Relaxed structures from a DFT study of the gas-phase ligand exchange Pt(CH3)2(cod) + BH3 → PtH(CH3)(cod) + BH2CH3; cod: 1,5-cyclooctadiene

They can include metastable forms and fragments. Learned potentials proposed many of the starting structures.

The products' complex (1 B, 10 C, 21 H and 1 Pt atoms, singlet), relaxed in ωB97X-D3(BJ):
33
pbc="F F F"
Pt -0.723 -0.358 0.155
C -2.194 -1.356 1.178
H -2.081 -2.436 0.995
H -3.181 -1.045 0.814
H -2.13 -1.174 2.262
C -1.68 0.255 -3.096
H -1.817 -0.509 -3.881
H -2.326 1.104 -3.377
H -0.637 0.605 -3.18
C 0.653 -1.094 1.547
H 0.21 -1.937 2.089
C 0.227 0.209 1.947
H -0.516 0.245 2.751
C 1.101 1.457 1.833
H 0.867 2.133 2.669
H 2.157 1.179 1.965
C 0.888 2.217 0.513
H 0.021 2.885 0.623
H 1.754 2.868 0.292
C 0.612 1.326 -0.679
H -0.016 1.762 -1.46
C 1.249 0.143 -0.972
H 1.059 -0.295 -1.957
C 2.416 -0.423 -0.182
H 2.989 0.406 0.255
H 3.099 -0.924 -0.885
C 1.987 -1.424 0.905
H 2.773 -1.511 1.678
H 1.889 -2.424 0.453
B -2.095 -0.337 -1.661
H -3.204 -0.808 -1.565
H -1.289 -1.317 -1.311
H -2.06 0.58 -0.72

The reactants' complex (1 B, 10 C, 21 H and 1 Pt atoms, singlet), relaxed in ωB97X-D3(BJ):
33
pbc="F F F"
Pt -0.33 0.35 -0.727
C 0.053 0.14 -2.727
H 1.027 -0.346 -2.901
H 0.029 1.08 -3.293
H -0.738 -0.521 -3.129
C -1.357 2.055 -1.189
H -2.285 1.736 -1.698
H -1.636 2.628 -0.289
H -0.815 2.724 -1.872
C 1.157 -1.262 -0.018
H 1.962 -1.165 -0.75
C -0.005 -1.863 -0.448
H -0.019 -2.242 -1.475
C -1.169 -2.309 0.412
H -0.993 -3.34 0.769
H -2.055 -2.363 -0.241
C -1.484 -1.385 1.604
H -0.839 -1.626 2.461
H -2.513 -1.586 1.938
C -1.361 0.095 1.281
H -2.298 0.635 1.106
C -0.226 0.848 1.49
H -0.329 1.936 1.482
C 1.096 0.333 2.01
H 1.055 0.274 3.113
H 1.854 1.089 1.766
C 1.54 -1.027 1.434
H 1.147 -1.854 2.044
H 2.635 -1.092 1.511
B 1.622 1.941 -0.917
H 2.434 1.091 -0.662
H 1.566 2.341 -2.044
H 1.277 2.685 -0.039
